Relaxed point defects in AlInN2 (Pna21)

Each is one defect in a periodic cell, named by the atoms that it adds and removes. Nearby atoms may have rearranged, and its site needn't be the most stable one. Unless it was free, the lattice is the bulk crystal's, which may come from another functional.

One N vacancy (Al16In16N31), relaxed in r2SCAN:
63
Lattice="-5.7141 -6.6454 5.3595 5.7141 -6.6454 5.3595 5.7141 6.6454 5.3595" pbc="T T T"
N 0.599 -2.328 2.145
In 2.143 0.823 2.596
Al 2.426 -2.475 2.673
Al -0.481 -0.955 2.766
N 2.519 -2.642 4.552
N -0.343 -0.697 4.59
N -3.436 -5.662 4.808
N 2.263 -5.664 4.835
N -0.598 -4.299 4.831
N 5.123 -4.293 4.819
N 2.246 0.983 4.819
N 5.114 2.343 4.832
Al 0.434 -5.811 5.346
In 3.371 -0.809 5.299
Al 3.285 2.49 5.333
Al 3.294 -4.158 5.351
Al -2.419 -4.144 5.35
In 0.534 -2.525 5.367
N 0.345 -5.956 7.227
N -2.546 -4.028 7.23
N 3.24 -4.016 7.234
N 6.057 0.673 7.227
N 3.201 2.655 7.221
N 0.599 -8.965 7.497
N -2.29 -7.59 7.519
N 3.474 -7.6 7.51
N 0.601 -2.364 7.535
N 6.307 -2.354 7.513
N 3.455 -0.984 7.486
Al 2.418 -9.127 8.025
Al -0.447 -7.461 8.023
In 2.334 -5.803 8.021
In -0.552 -4.167 8.016
In 5.27 -4.244 7.985
Al 2.444 -2.496 8.027
Al 8.132 -2.495 8.027
Al -0.431 -0.848 8.026
Al 5.275 -0.847 8.022
In 2.369 0.818 7.964
In 8.051 0.825 8.017
In 5.198 2.48 8.012
N 2.519 -9.275 9.906
N -0.339 -7.327 9.904
N 2.522 -2.632 9.91
N 8.234 -2.631 9.909
N -0.338 -0.69 9.933
N 5.37 -0.678 9.903
N 2.258 -5.663 10.192
N 5.116 -4.305 10.201
Al 0.464 -12.423 10.484
In 0.52 -9.129 10.701
In 3.355 -7.46 10.719
Al 0.431 -5.812 10.706
Al 6.148 -5.806 10.724
Al 3.291 -4.153 10.702
In 0.528 -2.52 10.684
In 6.226 -2.498 10.671
In 3.383 -0.824 10.704
In 9.076 -0.819 10.688
N 6.055 -5.96 12.613
N 3.181 -3.998 12.587
N 3.458 -7.628 12.885
In 5.19 -4.112 13.326
